Relaxed structures: P42/mnm SnO2(110) on C2/m CuNbO3(110)

2 cells of SnO2(110) on 1 of CuNbO3(110), with [001] along [1-10]; the film is strained by +0.5% and −2.2% in the plane and +0.6% along its normal. The learned potential PET-MAD placed the film on the substrate, for up to three pairs of terminations. DFT then relaxed up to 6 Å on each side of the interface, with the rest of the substrate held and the rest of the film rigid, and the same atoms of each slab alone.

The interface (16 Cu, 16 Nb, 96 O and 24 Sn atoms), relaxed in r2SCAN+rVV10:
152
Lattice="6.34 0 0 0.1782 6.6822 0 0 0 60.48" pbc="T T F"
O 2.152 4.808 7.686
O 4.489 3.447 8.121
Cu 2.86 6.419 8.115
Cu 5.193 5.119 8.223
O 0.738 2.466 8.339
O 5.731 0.064 8.469
O 3.358 1.391 8.53
Nb 2.476 3.261 8.577
Nb 5.354 1.785 8.863
O 2.53 3.653 10.377
O 5.346 2.052 10.736
O 1.981 6.176 11.694
O 4.552 4.629 12.036
Nb 2.528 4.519 12.129
Cu 2.633 0.952 12.341
O 0.779 3.616 12.416
Nb 5.434 2.862 12.466
Cu 5.243 6.211 12.743
O 3.383 2.518 12.903
O 5.878 1.107 13.31
O 2.688 4.675 14.138
O 5.197 3.278 14.531
Cu 3.493 6.256 14.709
O 1.441 2.174 15.039
Nb 3.146 2.921 14.997
Cu 5.905 4.859 15.126
Nb 6.042 1.322 15.333
O 4.01 1.157 15.402
O 0.354 6.335 15.795
O 3.314 3.71 16.676
O 5.967 2.222 17.07
O 2.766 6.279 17.951
O 5.272 4.775 18.344
Nb 3.24 4.61 18.414
Cu 3.376 1.073 18.62
Nb 6.135 3.011 18.749
O 1.5 3.758 18.707
Cu 5.967 6.359 19.038
O 4.085 2.654 19.215
O 0.253 1.257 19.608
O 3.404 4.825 20.436
O 5.912 3.428 20.829
Cu 4.208 6.406 21.006
O 2.157 2.324 21.337
Nb 3.862 3.071 21.295
Cu 0.28 5.009 21.424
Nb 0.417 1.472 21.63
O 4.725 1.307 21.7
O 1.069 6.485 22.093
O 4.03 3.86 22.973
O 0.342 2.372 23.368
O 3.481 6.429 24.249
O 5.987 4.925 24.642
Nb 3.955 4.76 24.711
Cu 4.092 1.224 24.918
Nb 0.51 3.161 25.047
O 2.216 3.908 25.005
Cu 0.342 6.509 25.335
O 4.8 2.804 25.513
O 0.969 1.407 25.906
O 4.119 4.975 26.733
O 0.289 3.574 27.136
Cu 4.936 6.553 27.292
O 2.878 2.465 27.629
Nb 4.58 3.228 27.61
Cu 1.007 5.147 27.721
Nb 1.142 1.607 27.939
O 5.437 1.451 28.004
O 1.807 6.615 28.372
O 4.692 4.083 29.253
O 1.085 2.438 29.689
O 0.283 4.913 31.038
Nb 4.609 4.58 31.158
O 4.087 6.331 31.188
O 2.963 3.629 31.273
Nb 1.132 3.119 31.432
Cu 4.661 1.2 31.626
Cu 0.948 6.541 31.636
O 5.524 2.764 31.724
O 1.398 1.428 32.448
O 1.381 4.225 33.295
O 4.602 4.618 33.267
O 6.296 6.547 34.412
O 3.055 6.554 34.433
Sn 1.354 1.23 34.506
Sn 3.002 4.501 34.521
Sn 4.52 1.104 34.577
O 6.061 2.442 34.647
O 3.022 2.452 34.567
Sn 6.165 4.49 34.579
O 1.435 4.537 35.871
O 4.577 4.57 35.872
O 1.35 1.136 36.576
O 4.511 1.073 36.604
Sn 2.925 1.14 37.919
Sn 6.104 1.142 37.914
O 3.004 3.18 37.894
O 6.164 3.183 37.886
Sn 1.434 4.484 37.922
Sn 4.6 4.496 37.922
O 3.028 5.787 37.946
O 6.21 5.786 37.93
O 1.344 1.148 39.224
O 4.514 1.148 39.224
O 1.433 4.487 39.971
O 4.603 4.487 39.971
Sn 1.344 1.146 41.288
Sn 4.514 1.146 41.288
O 2.947 2.442 41.29
O 6.117 2.442 41.29
Sn 3.018 4.487 41.288
Sn 6.188 4.487 41.288
O 3.09 6.533 41.286
O 6.26 6.533 41.286
O 1.433 4.489 42.606
O 4.603 4.489 42.606
O 1.344 1.146 43.352
O 4.514 1.146 43.352
Sn 2.929 1.146 44.669
Sn 6.099 1.146 44.669
O 3.001 3.192 44.668
O 6.171 3.192 44.668
Sn 1.433 4.487 44.669
Sn 4.603 4.487 44.669
O 3.036 5.783 44.671
O 6.206 5.783 44.671
O 1.344 1.148 45.987
O 4.514 1.148 45.987
O 1.433 4.487 46.733
O 4.603 4.487 46.733
O 2.946 2.453 48.041
O 6.116 2.453 48.041
Sn 3.018 4.486 47.997
Sn 6.187 4.486 47.997
O 3.088 6.519 48.037
O 6.258 6.519 48.037
Sn 1.343 1.144 48.09
Sn 4.513 1.144 48.09
O 1.433 4.489 49.325
O 4.603 4.489 49.325
O 1.343 1.143 50.142
O 4.513 1.143 50.142
Sn 1.431 4.484 51.318
Sn 4.6 4.484 51.318
Sn 2.926 1.142 51.597
Sn 6.096 1.142 51.597
O 2.997 3.242 51.585
O 6.167 3.242 51.585
O 3.035 5.724 51.595
O 6.205 5.724 51.595
O 1.341 1.146 52.774
O 4.511 1.146 52.774

The strained slab of P42/mnm SnO2(110) alone (48 O and 24 Sn atoms), relaxed in r2SCAN+rVV10:
72
Lattice="6.34 0 0 0.1782 6.6822 0 0 0 33.6" pbc="T T F"
O 1.433 4.5 7.003
O 4.603 4.499 7.003
O 2.95 2.403 8.207
O 6.119 2.403 8.208
Sn 3.018 4.5 8.178
Sn 6.188 4.5 8.178
O 3.087 6.598 8.205
O 6.257 6.598 8.205
Sn 1.344 1.159 8.466
Sn 4.514 1.159 8.466
O 1.433 4.502 9.64
O 4.603 4.502 9.64
O 1.344 1.159 10.451
O 4.515 1.159 10.451
O 3 3.19 11.741
O 6.17 3.19 11.741
Sn 1.434 4.501 11.683
Sn 4.604 4.501 11.683
O 3.038 5.813 11.743
O 6.207 5.813 11.743
Sn 2.93 1.16 11.783
Sn 6.1 1.16 11.783
O 1.345 1.162 13.047
O 4.515 1.162 13.047
O 1.434 4.501 13.793
O 4.604 4.501 13.793
Sn 1.345 1.16 15.111
Sn 4.515 1.16 15.111
O 2.948 2.455 15.112
O 6.118 2.455 15.112
Sn 3.019 4.501 15.111
Sn 6.189 4.501 15.111
O 3.091 6.547 15.109
O 6.261 6.547 15.109
O 1.434 4.503 16.428
O 4.604 4.503 16.428
O 1.345 1.159 17.175
O 4.515 1.159 17.175
Sn 2.93 1.16 18.492
Sn 6.1 1.16 18.492
O 3.002 3.206 18.491
O 6.172 3.206 18.491
Sn 1.434 4.501 18.492
Sn 4.604 4.501 18.492
O 3.037 5.797 18.494
O 6.207 5.797 18.494
O 1.345 1.162 19.81
O 4.515 1.162 19.81
O 1.434 4.501 20.556
O 4.604 4.501 20.556
Sn 3.018 4.5 21.82
Sn 6.188 4.5 21.82
Sn 1.344 1.158 21.913
Sn 4.514 1.158 21.913
O 2.947 2.467 21.864
O 6.117 2.467 21.864
O 3.089 6.533 21.86
O 6.259 6.533 21.86
O 1.434 4.503 23.148
O 4.604 4.503 23.148
O 1.344 1.157 23.965
O 4.514 1.157 23.965
Sn 1.431 4.498 25.14
Sn 4.601 4.498 25.14
Sn 2.927 1.156 25.42
Sn 6.097 1.156 25.42
O 2.998 3.256 25.408
O 6.168 3.256 25.408
O 3.036 5.737 25.417
O 6.206 5.737 25.417
O 1.342 1.159 26.596
O 4.512 1.159 26.596

The interface (16 Cu, 16 Nb, 96 O and 24 Sn atoms), relaxed in r2SCAN+rVV10:
152
Lattice="6.34 0 0 0.1782 6.6822 0 0 0 60.48" pbc="T T F"
O 5.029 2.11 7.839
O 1.868 6.198 8.909
O 4.343 4.659 9.095
O 0.819 3.576 9.207
Nb 5.327 2.837 9.354
Cu 2.504 1.007 9.512
Nb 2.397 4.598 9.554
Cu 5.104 6.234 9.818
O 3.296 2.572 10.066
O 5.754 1.14 10.402
O 2.518 4.735 11.429
O 5.162 3.301 11.673
Cu 3.436 6.253 11.98
O 1.467 2.174 12.113
Nb 3.247 2.834 12.157
Cu 5.875 4.878 12.232
Nb 6.096 1.383 12.391
O 4.009 1.133 12.616
O 0.35 6.369 12.815
O 3.314 3.71 13.789
O 5.967 2.222 14.184
O 2.766 6.279 15.064
Nb 3.24 4.61 15.527
O 5.272 4.775 15.457
Cu 3.376 1.073 15.733
O 1.5 3.758 15.82
Nb 6.135 3.011 15.862
Cu 5.967 6.359 16.151
O 4.085 2.654 16.328
O 0.253 1.257 16.721
O 3.404 4.825 17.549
O 5.912 3.428 17.942
Cu 4.208 6.406 18.119
Nb 3.862 3.071 18.408
O 2.157 2.324 18.45
Cu 0.28 5.009 18.537
Nb 0.417 1.472 18.743
O 4.725 1.307 18.813
O 1.069 6.485 19.206
O 4.03 3.86 20.087
O 0.342 2.372 20.481
O 3.481 6.429 21.362
Nb 3.955 4.76 21.825
O 5.987 4.925 21.755
Cu 4.092 1.224 22.031
O 2.216 3.908 22.118
Nb 0.51 3.161 22.16
Cu 0.342 6.509 22.448
O 4.8 2.804 22.626
O 0.969 1.407 23.019
O 4.119 4.975 23.847
O 0.287 3.578 24.24
Cu 4.924 6.556 24.417
O 2.872 2.474 24.748
Nb 4.577 3.221 24.706
Cu 0.996 5.159 24.835
Nb 1.133 1.622 25.041
O 5.44 1.457 25.111
O 1.784 6.635 25.504
O 4.745 4.01 26.384
O 1.058 2.522 26.779
O 4.252 6.604 27.699
Nb 4.646 4.906 28.129
O 0.378 5.074 28.078
O 2.891 4.077 28.389
Cu 4.855 1.371 28.451
Nb 1.193 3.307 28.458
Cu 1.141 6.64 28.742
O 5.562 2.957 29.034
O 1.864 1.514 29.258
O 4.755 5.095 30.077
O 1.074 3.671 30.61
Cu 5.725 6.635 30.734
O 3.69 2.632 31.039
Cu 1.787 5.272 31.132
Nb 1.918 1.638 31.223
Nb 5.35 3.5 31.186
O 6.35 1.562 31.267
O 2.442 6.653 32.106
O 5.527 5.176 32.302
O 2.062 2.519 33.059
O 5.298 2.769 33.127
O 0.415 0.505 34.243
O 3.754 0.512 34.28
O 3.681 4.607 34.338
Sn 5.414 5.755 34.255
Sn 2.245 6.019 34.325
Sn 0.527 2.561 34.422
Sn 3.695 2.56 34.357
O 0.755 4.599 34.454
O 2.137 2.425 35.676
O 5.274 2.573 35.689
O 5.391 5.849 36.356
O 2.235 5.977 36.387
O 0.514 1.236 37.717
O 3.716 1.236 37.738
Sn 2.134 2.512 37.728
Sn 5.299 2.55 37.73
O 0.582 3.833 37.691
O 3.718 3.839 37.7
Sn 0.637 5.876 37.689
Sn 3.815 5.88 37.697
O 2.224 5.874 39.019
O 5.394 5.874 39.019
O 2.135 2.53 39.765
O 5.305 2.53 39.765
O 0.479 0.485 41.085
O 3.649 0.485 41.085
Sn 0.55 2.531 41.083
Sn 3.72 2.531 41.083
O 0.622 4.577 41.081
O 3.792 4.577 41.081
Sn 2.225 5.872 41.083
Sn 5.394 5.872 41.083
O 2.135 2.533 42.401
O 5.305 2.533 42.401
O 2.224 5.871 43.147
O 5.394 5.871 43.147
O 0.533 1.236 44.463
O 3.703 1.236 44.463
Sn 2.135 2.531 44.464
Sn 5.305 2.531 44.464
O 0.568 3.826 44.466
O 3.739 3.826 44.466
Sn 0.639 5.872 44.464
Sn 3.809 5.872 44.464
O 2.224 5.874 45.782
O 5.394 5.874 45.782
O 2.135 2.53 46.528
O 5.305 2.53 46.528
O 0.478 0.497 47.836
O 3.648 0.497 47.836
Sn 0.549 2.529 47.792
Sn 3.719 2.529 47.792
O 0.62 4.562 47.832
O 3.79 4.562 47.832
Sn 2.223 5.87 47.885
Sn 5.393 5.87 47.885
O 2.135 2.532 49.12
O 5.305 2.532 49.12
O 2.223 5.869 49.937
O 5.393 5.869 49.937
Sn 2.132 2.528 51.113
Sn 5.302 2.528 51.113
O 0.529 1.285 51.38
O 3.699 1.285 51.38
O 0.567 3.767 51.39
O 3.737 3.767 51.39
Sn 0.637 5.868 51.392
Sn 3.807 5.868 51.392
O 2.221 5.871 52.569
O 5.391 5.871 52.569
